Relaxed structures: amorphous Si27Ge25P11Te37

A learned potential made each cell by melting and quenching, and DFT then relaxed it at 0 K.

A cell of the glass, with its volume free (Ge24P10Si26Te36), relaxed in r2SCAN+rVV10:
96
Lattice="13.8804 0 0 0 13.8804 0 0 0 13.8804" pbc="T T T"
P 6.79 10.328 0.115
Te 5.203 0.667 0.415
Si 3.438 7.683 0.427
Te 6.971 3.024 0.545
Si 11.819 13.493 0.507
Te 9.209 13.631 0.642
Si 13.697 9.705 0.821
P 7.187 6.631 0.901
Si 12.566 1.79 1.01
Te 3.427 5.186 0.967
Te 11.942 7.896 1.027
Ge 5.721 8.474 1.09
Te 1.846 12.848 1.475
Si 1.891 8.983 1.681
Ge 12.476 11.598 1.938
Ge 3.555 10.846 1.978
Si 7.802 11.111 2.003
Ge 5.86 12.754 2.245
Te 9.998 5 2.487
Te 0.049 4.85 2.762
Te 10.17 10.592 2.987
Si 12.731 2.632 3.183
Ge 7.504 3.628 3.253
Ge 8.222 7.08 3.313
Te 6.444 9.324 3.5
Ge 0.224 12.736 3.505
P 6.24 5.675 3.554
Ge 12.272 6.792 3.792
P 6.232 0.582 3.894
Te 2.486 2.171 3.934
Te 1.303 7.935 3.859
Te 10.073 0.312 4.07
Ge 10.575 3.017 4.131
Si 0.216 1.156 4.352
Ge 2.284 4.883 4.421
P 4.503 0.142 5.135
Te 3.124 10.319 5.162
Si 7.855 13.794 5.302
Si 0.817 11.4 5.459
Si 6.308 5.398 5.745
Te 12.609 9.919 5.665
Te 9.228 7.609 5.762
Te 7.666 11.381 6.09
Ge 5.071 11.994 6.292
Ge 10.614 3.738 6.51
P 4.703 4.021 6.514
Te 12.427 5.773 6.533
Ge 8.562 5.217 6.633
Ge 13.448 1.023 6.67
Ge 0.982 4.768 6.683
Te 5.207 7.546 6.744
Ge 5.054 1.723 6.785
Ge 10.938 1.093 7.266
Te 7.693 1.442 7.328
Ge 0.571 12.788 7.41
Si 0.86 2.66 7.827
Si 12.618 9.479 8.131
Ge 3.104 1.819 8.329
Te 10.314 8.603 8.64
Si 5.297 4.504 8.658
Ge 1.758 6.054 8.692
Te 10.565 12.62 8.704
Ge 2.567 13.393 8.726
Si 4.162 6.535 8.829
Si 12.849 11.705 8.829
Te 4.897 12.269 8.912
Te 7.767 5 9.151
Ge 0.426 8.104 9.168
Te 2.381 9.877 9.222
Te 11.115 2.799 9.548
Si 13.709 2.877 9.944
Te 6.589 9.269 10.163
Te 4.539 2.732 10.308
Si 4.984 7.397 10.87
Te 1.098 4.808 10.953
Si 11.026 8.449 11.019
Ge 13.59 11.906 11.112
Te 1.953 13.399 11.334
P 13.24 8.112 11.354
Si 10.657 1.273 11.586
Si 0.162 1.341 11.715
P 6.258 5.698 11.725
Te 8.461 0.149 11.775
Te 10.149 6.132 11.756
Si 2.471 9.678 11.764
P 3.086 7.552 12.092
P 12.36 13.726 12.135
Si 7.871 9.308 12.347
Si 0.22 9.917 12.406
Te 10.154 10.374 12.377
Si 7.871 6.981 12.694
Ge 12.747 6.165 12.947
Te 4.051 11.187 12.887
Te 10.858 3.033 13.463
Te 0.945 2.352 13.872
Si 5.727 5.189 13.877

A cell of the glass, with its volume free (Ge25P12Si27Te37), relaxed in r2SCAN+rVV10:
101
Lattice="14.1668 0 0 0 14.1668 0 0 0 14.1668" pbc="T T T"
Ge 12.32 5.321 0.198
Te 1.497 0.691 0.31
Te 5.098 2.803 0.286
Si 0.534 8.719 0.437
Ge 2.497 12.356 0.669
Si 3.42 6.58 0.929
Te 9.841 6.775 1.087
Te 2.92 9.039 1.248
Te 6.541 9.338 1.25
Si 5.689 0.536 1.261
Si 9.179 2.449 1.311
Ge 6.656 4.763 1.322
Si 1.374 5.459 1.328
Te 13.51 10.79 1.262
P 13.808 6.951 1.55
Te 9.246 12.579 1.527
Si 7.94 0.545 1.863
P 11.218 1.752 1.928
Ge 12.177 3.862 2.456
Si 8.399 8.269 2.515
Si 2.108 1.38 2.613
P 8.298 3.852 2.883
Te 4.946 6.093 2.866
P 9.849 9.877 3.015
Ge 4.221 0.489 3.143
Te 1.9 3.911 3.387
Te 2.915 12.38 3.415
Ge 13.347 8.041 3.662
Si 10.295 4.551 3.793
Ge 6.239 11.745 3.855
P 0.52 0.519 3.988
Si 10.461 1.113 3.979
P 8.278 0.492 4.095
Ge 13.762 2.778 4.155
P 7.763 7.094 4.397
Si 11.072 8.61 4.382
Si 8.408 10.746 4.524
Te 11.695 13.186 4.735
Si 8.049 2.643 4.842
Te 0.967 9.47 4.808
Si 9.926 6.59 4.898
Ge 5.147 1.381 5.231
Te 13.38 6.04 5.318
P 10.268 2.902 5.403
Te 5.039 9.551 5.52
Si 7.568 8.926 5.744
Ge 6.027 3.694 5.847
Si 9.801 11.936 5.904
Ge 6.1 13.313 5.95
Si 1.426 0.175 6.074
P 3.037 1.715 6.465
Te 11.383 9.959 6.546
Ge 13.673 3.306 6.59
Te 3.029 5.633 6.708
Ge 0.862 7.587 6.839
P 2.09 12.382 7.091
Si 8.258 13.3 7.155
Te 9.802 5.667 7.302
Si 1.814 3.51 7.354
Te 13.448 0.716 7.458
Si 4.341 12.66 7.551
Si 7.915 8.456 8.02
Si 4.79 10.382 7.987
Ge 12.219 4.667 8.137
Te 9.616 0.94 8.341
Te 6.107 2.761 8.438
Si 3.872 1.66 8.579
Te 6.533 6.39 8.551
Ge 10.201 8.002 8.818
Ge 3.948 6.392 9.225
Te 2.987 8.972 9.164
Si 6.751 10.038 9.229
Te 13.351 6.708 9.308
Si 2.13 13.206 9.305
Te 13.284 10.894 9.36
Si 0.745 0.947 9.537
P 2.096 2.815 9.536
Te 7.511 12.462 9.452
P 4.268 13.846 9.505
Ge 10.69 10.458 9.872
Ge 10.122 13.086 10.147
Te 11.691 3.211 10.182
Te 9.45 6.396 10.911
Te 13.319 0.432 11.453
Ge 11.925 5.612 11.479
Si 13.745 12.05 11.522
Ge 1.55 5.904 11.57
Te 6.402 9.299 11.597
Te 2.124 11.943 11.553
Ge 3.613 9.059 11.984
Te 0.357 8.355 12.15
Te 10.606 9.593 12.398
Te 9.057 13.984 12.355
Te 4.124 6.217 12.67
Te 9.256 3.548 13.205
Ge 12.144 11.501 13.281
Te 0.574 4.117 13.507
Ge 7.917 5.929 13.523
Ge 7.712 11.295 13.589
Te 5.226 12.842 13.818
Ge 11.151 13.738 14.024

A cell of the glass, with its volume free (Ge25P10Si27Te37), relaxed in r2SCAN+rVV10:
99
Lattice="14.1767 0 0 0 14.1767 0 0 0 14.1767" pbc="T T T"
Te 9.669 11.645 0.182
Ge 7.19 10.147 0.494
P 12.93 13.514 0.475
Te 6.183 7.058 0.781
Si 0.873 12.738 0.794
Te 12.408 6.033 0.971
P 0.824 10.49 1.169
Te 4.557 0.207 1.422
Si 11.791 11.865 1.508
Te 13.936 2.818 1.641
Ge 9.981 5.264 1.64
Te 2.057 6.471 1.645
P 12.928 9.927 1.652
Ge 3.69 2.788 1.922
Te 4.253 10.341 1.859
Si 10.44 1.558 2.106
Si 12.649 0.74 2.213
Si 2.193 13.881 2.41
Ge 4.353 7.751 2.545
Te 8.345 0.159 2.574
Te 9.214 7.605 2.646
Si 1.697 1.935 2.977
Te 5.7 4.136 3.028
Si 2.031 10.482 3.078
Ge 10.202 3.536 3.439
Si 12.887 6.283 3.45
Si 11.359 12.155 3.796
Si 1.001 6.707 3.921
Si 12.386 10.055 3.863
Si 11.351 7.983 4.098
P 2.454 12.452 4.11
Ge 7.529 6.164 4.22
Te 8.165 10.47 4.197
Si 12.898 13.861 4.287
Si 9.171 12.726 4.393
Si 11.984 4.521 4.751
Te 5.295 0.022 4.938
Ge 1.935 8.869 4.919
Ge 5.55 10.569 4.874
Ge 6.257 2.482 5.043
Te 5.553 7.788 5.015
Si 1.345 2.605 5.174
Ge 8.655 2.98 5.282
Si 0.79 13.289 5.358
Te 2.066 5.047 5.616
Ge 13.914 9.846 5.714
Si 13.272 2.862 5.784
P 12.088 0.926 5.992
Si 8.576 5.188 6.205
P 10.607 7.891 6.19
Si 10.812 5.674 6.464
Si 9.931 1.402 6.606
Si 1.85 0.815 6.676
P 14.119 11.909 6.897
Te 8.888 13.294 6.854
Ge 3.107 10.118 7.095
Si 4.184 0.654 7.179
Si 12.436 8.694 7.239
Te 5.04 3.021 7.333
Te 5.713 10.395 7.655
P 13.939 3.191 7.895
Ge 12.578 13.653 7.998
Te 7.123 5.595 8.184
P 0.31 1.115 8.329
Te 3.216 7.664 8.312
Ge 1.826 11.912 8.451
Ge 8.124 8.114 8.631
Si 11.606 5.687 8.661
P 13.311 7.171 8.677
Te 11.399 10.371 8.816
Ge 1.216 5.798 8.899
Te 10.174 2.066 9.056
Si 12.237 3.528 9.26
Te 4.789 13.329 9.331
Te 3.097 3.006 10.117
Te 10.034 6.708 10.331
Te 0.731 10.323 10.373
Si 2.413 8.465 10.569
Ge 12.424 8.539 10.602
Ge 6.868 11.577 10.59
Ge 1.059 1.267 10.652
Ge 6.573 7.93 10.755
Te 9.225 12.913 10.762
Ge 4.785 1.199 11.028
Te 13.371 3.165 11.439
Te 5.861 5.515 11.449
Te 7.132 2.058 11.507
Te 1.238 6.53 11.627
Te 4.475 9.246 11.897
Ge 10.346 10.622 11.898
Te 8.374 8.77 12.637
Te 2.011 12.895 12.748
Te 6.087 12.292 13.092
Ge 8.194 14.162 13.053
Ge 3.555 0.812 13.167
Ge 4.131 6.67 13.162
Te 3 3.388 13.642
Te 10.503 2.289 13.851
Te 8.513 4.25 13.893

A cell of the glass, with its volume free (Ge25P12Si27Te37), relaxed in r2SCAN+rVV10:
101
Lattice="14.2118 0 0 0 14.2118 0 0 0 14.2118" pbc="T T T"
P 5.917 12.021 0.019
Ge 6.316 1.182 0.256
Ge 6.655 4.87 0.312
Si 10.845 13.065 0.337
Te 9.208 8.059 0.388
Si 8.982 5.515 0.469
Ge 13.46 4.497 0.662
Te 5.22 7.051 0.651
Si 0.965 6.27 0.821
Si 3.859 11.537 0.764
P 3.647 3.485 1.041
P 2.247 13.188 0.995
Si 3.17 5.703 1.372
Si 5.831 3.09 1.716
Si 6.538 13.446 1.656
P 0.629 10.075 1.761
Ge 12.123 7.478 1.903
Si 12.663 10.774 1.852
Te 0.069 2.343 2.077
Ge 0.287 7.843 2.512
P 3.873 10.126 2.512
Si 9.741 4.659 2.552
Te 12.557 13.207 2.609
Si 2.44 2.498 2.705
Si 3.02 0.193 2.764
Te 9.187 2.226 2.951
Te 8.471 12.716 3.093
Ge 6.154 9.382 3.195
P 5.1 13.747 3.336
Te 12.033 5.238 3.383
Te 11.235 9.507 3.494
P 3.223 5.89 3.644
Te 8.222 6.441 3.581
Si 4.115 11.792 3.955
Ge 5.717 2.964 4.513
Si 3.379 3.758 4.45
Si 1.376 6.995 4.505
Ge 4.973 7.373 4.545
Te 2.008 12.998 4.645
Ge 11.127 12.81 4.923
Si 6.432 5.297 5.003
Ge 6.922 13.454 5.345
Te 5.734 10.875 5.647
Te 11.841 1.226 5.73
Ge 9.146 1.918 5.726
Te 2.776 8.76 5.699
Ge 14.165 5.529 5.978
Te 13.104 11.238 5.989
P 9.784 4.252 6.2
Te 1.958 3.784 6.499
Te 8.901 8.785 6.463
P 7.77 4.863 6.832
Te 5.268 1.759 7.118
Te 0.983 0.55 7.578
Si 8.323 6.787 7.845
Si 14.109 12.464 7.92
Te 8.586 12.632 7.878
Si 12.824 1.196 8.084
Te 4.392 5.774 8.071
Ge 13.395 9.131 8.299
Si 10.324 4.144 8.406
Ge 2.833 8.092 8.389
Te 0.532 6.7 8.464
Ge 6.417 3.559 8.588
Ge 8.622 10.173 8.721
Te 12.714 3.516 9.047
P 10.149 6.31 9.09
Si 6.345 7.055 9.066
Te 1.284 10.748 9.136
Te 8.967 2.147 9.354
Te 6.053 9.555 9.487
Te 12.183 13.277 9.518
Ge 2.191 4.785 10.307
Ge 7.94 13.737 10.314
Te 5.333 13.124 10.554
Ge 12.564 9.463 10.714
Ge 10.12 10.095 10.775
P 6.838 6.265 11.13
Si 9.115 6.362 11.077
Te 1.756 13.93 11.148
Te 4.351 2.906 11.19
Te 2.854 7.049 11.592
Si 8.403 2.943 11.771
Si 13.608 13.293 11.807
Te 12.685 7.161 12.092
Ge 6.294 8.51 12.131
Ge 8.827 8.495 12.054
Te 9.222 12.143 12.092
Ge 6.379 4.21 12.159
Te 0.571 3.573 12.387
Te 10.263 4.578 12.513
Ge 13.319 10.985 12.554
Te 3.138 10.386 12.876
Si 0.792 7.504 13.049
Si 5.179 13.764 12.972
Te 12.404 0.62 13.314
Ge 2.732 2.509 13.302
Si 2.918 0.09 13.38
Te 8.772 1.246 13.571
Si 0.842 9.77 13.733
P 11.581 10.911 14.097

A cell of the glass, with its volume free (Ge25P10Si27Te37), relaxed in r2SCAN+rVV10:
99
Lattice="14.1622 0 0 0 14.1622 0 0 0 14.1622" pbc="T T T"
Si 5.677 7.38 0.023
Si 5.111 1.74 0.251
Ge 9.491 6.574 0.365
P 9.102 2.744 0.811
Te 0.638 7.484 0.895
Si 11.639 11.517 0.876
Te 0.512 3.381 1.099
Si 2.088 5.353 1.192
Te 8.296 10.034 1.229
P 10.771 9.508 1.342
Te 10.104 13.476 1.331
Si 7.574 7.592 1.473
Te 0.308 14.058 1.699
Te 11.27 6.066 2.209
P 7.924 3.957 2.341
Si 10.135 3.851 2.47
Si 13.281 12.038 2.467
Te 4.578 2.244 2.613
Te 2.773 10.552 2.912
Ge 4.551 7.707 3.393
Te 2.854 5.366 3.636
Ge 14.014 3.381 3.658
Ge 2.266 14.091 3.687
Ge 7.054 2.216 3.792
Te 7.129 7.036 3.864
Si 0.487 10.833 3.924
Te 11.518 2.468 4.08
Te 11.487 12.494 4.172
Te 0.171 5.847 4.533
Te 6.331 11.311 4.651
Te 13.358 9.059 5.147
Te 1.301 2.001 5.233
Si 3.931 10.596 5.203
P 0.948 12.618 5.229
Te 8.85 0.206 5.69
Te 6.247 3.957 5.74
Te 10.913 6.255 5.963
Te 4.007 8.214 5.985
P 4.766 0.284 6.134
Si 6.619 13.267 6.208
Ge 10.043 3.631 6.438
Ge 13.133 13.327 6.428
Si 2.57 11.921 6.643
Te 9.794 10.184 6.661
Si 5.308 2.154 7.248
Ge 13.166 10.764 7.202
Si 9.388 12.555 7.425
P 3.273 2.831 7.951
Ge 4.067 13.166 8.054
Te 1.043 5.871 8.241
Te 1.452 10.211 8.178
Te 11.956 2.928 8.259
P 7.285 12.408 8.256
Ge 11.323 7.083 8.366
Ge 11.46 9.582 8.688
P 8.39 3.367 8.773
P 5.603 5.862 8.987
Ge 7.572 10.009 8.982
Te 0.384 0.328 9.117
Si 2.832 0.839 9.062
Si 6.66 1.958 9.198
Te 11.092 13.119 9.185
Si 4.073 4.195 9.582
Si 13.216 6.387 9.65
Te 4.848 9.536 9.605
Si 7.54 5.07 9.914
Si 7.342 13.981 9.888
Si 10.156 2.602 9.999
Ge 0.313 11.918 9.994
Te 9.378 6.879 10.135
Si 2.213 5.312 10.407
Si 9.529 0.345 10.601
Si 5.19 7.247 10.783
Ge 5.176 2.688 10.994
Te 13.868 8.498 11.019
Si 3.814 0.752 11.204
Ge 10.656 9.827 11.303
Te 8.285 10.949 11.446
Ge 5.655 13.39 11.508
Si 12.897 5.054 11.585
Te 0.804 3.619 11.663
Ge 4.594 11.108 11.696
Si 11.046 3.623 11.919
Ge 3.09 6.944 11.903
Te 2.114 11.915 11.99
Si 7.305 5.005 12.247
P 6.905 7.262 12.299
Te 12.161 11.861 12.508
Ge 10.404 13.946 12.852
Te 12.235 1.653 13.002
Ge 1.989 8.994 12.992
Ge 12.997 7.038 13.077
Ge 5.514 3.75 13.174
Ge 9.325 4.441 13.372
Ge 10.871 8.329 13.449
Te 2.86 1.045 13.502
Ge 3.968 5.605 13.795
Te 6.704 13.992 13.834
Te 4.593 9.752 14.078

A cell of the glass, with its volume free (Ge25P12Si27Te37), relaxed in r2SCAN+rVV10:
101
Lattice="14.1862 0 0 0 14.1862 0 0 0 14.1862" pbc="T T T"
Si 2.369 5.838 0.153
Te 1.998 11.926 0.239
Te 9.811 7.649 0.588
Si 7.49 1.419 0.65
Te 4.83 8.744 0.679
Ge 4.181 13.845 0.724
P 8.671 3.316 0.97
Ge 2.388 9.434 0.987
P 9.336 11.398 0.99
P 11.117 12.678 1.176
Te 14.06 0.757 1.278
Ge 4.511 6.18 1.336
Si 10.694 2.402 1.444
Te 1.191 4.023 1.39
P 5.809 12.161 1.405
Ge 12.65 11.005 2.038
Te 11.754 4.543 2.357
Si 10.381 0.225 2.6
Si 7.998 0.41 2.736
Ge 0.422 12.658 2.718
P 6.999 12.603 3.179
Te 3.584 0.372 3.26
Ge 6.26 3.875 3.258
Si 1.892 8.756 3.269
Te 13.808 7.653 3.479
Ge 1.052 5.387 3.625
Te 3.38 6.74 3.906
Te 7.684 6.172 3.978
Ge 12.967 2.147 4.243
Ge 9.964 5.071 4.326
Te 11.179 10.834 4.278
Si 7.443 2 4.392
Si 5.296 13.229 4.505
Te 6.031 9.284 4.606
Si 11.217 13.303 4.625
Te 2.026 10.812 4.793
Te 4.244 3.708 4.976
Te 13.651 13.827 5.133
Si 4.499 11.138 5.313
Te 0.726 3.529 5.437
Ge 9.137 3.177 5.591
Ge 6.349 0.598 6.02
Te 11.596 6.221 6.03
Te 11.348 2.232 6.693
Si 10.408 13.992 6.754
Ge 4.569 1.988 6.931
Te 2.459 0.512 7.106
Ge 6.352 8.708 7.239
Ge 1.338 8.706 7.525
Te 8.888 9.561 7.457
Ge 8.166 0.244 7.636
Si 8.556 4.174 7.737
Te 6.194 5.106 7.827
Te 4.89 11.126 7.891
Te 3.066 6.661 8.009
Si 10.249 5.775 8.128
Te 11.667 12.476 8.303
Te 14.056 5.443 8.943
Si 8.488 2.211 9.039
Si 2.711 10.163 8.951
Te 13.844 1.656 9.065
Ge 4.846 3.122 9.15
Si 9.819 7.874 9.07
Ge 5.321 7.361 9.371
Ge 0.048 7.991 9.614
Te 1.42 12.308 9.567
Te 7.885 12.746 9.635
Ge 3.531 14.075 9.585
Si 11.722 5.055 9.82
Ge 2.394 3.589 10.059
P 10.212 1.446 10.293
Si 11.995 2.805 10.329
Ge 11.856 8.216 10.447
P 6.709 2.207 10.508
Ge 10.586 13.066 10.693
Te 8.192 7.362 10.929
Te 3.643 9.383 11.218
Si 6.762 0.055 11.431
Ge 1.773 7.523 11.387
Si -0.001 1.082 11.501
P 11.832 6.245 11.738
Te 2.496 1.404 11.83
Ge 2.723 5.261 11.988
Te 5.303 5.829 12.049
P 13.229 13.286 11.958
Te 11.707 10.237 12.131
Ge 0.578 11.335 12.074
Te 4.903 12.748 12.053
Si 9.449 1.986 12.307
Si 6.674 3.681 12.282
P 12.967 2.804 12.402
Te 7.432 10.361 12.417
Si 9.755 6.301 12.638
Si 8.882 4.108 13.004
P 8.24 0.069 13.17
P 11.381 1.742 13.509
Si 9.631 9.844 13.562
Te 0.679 7.794 13.877
Si 12.395 13.933 13.927
Te 5.294 2.476 14.103
Si 7.496 12.234 14.101
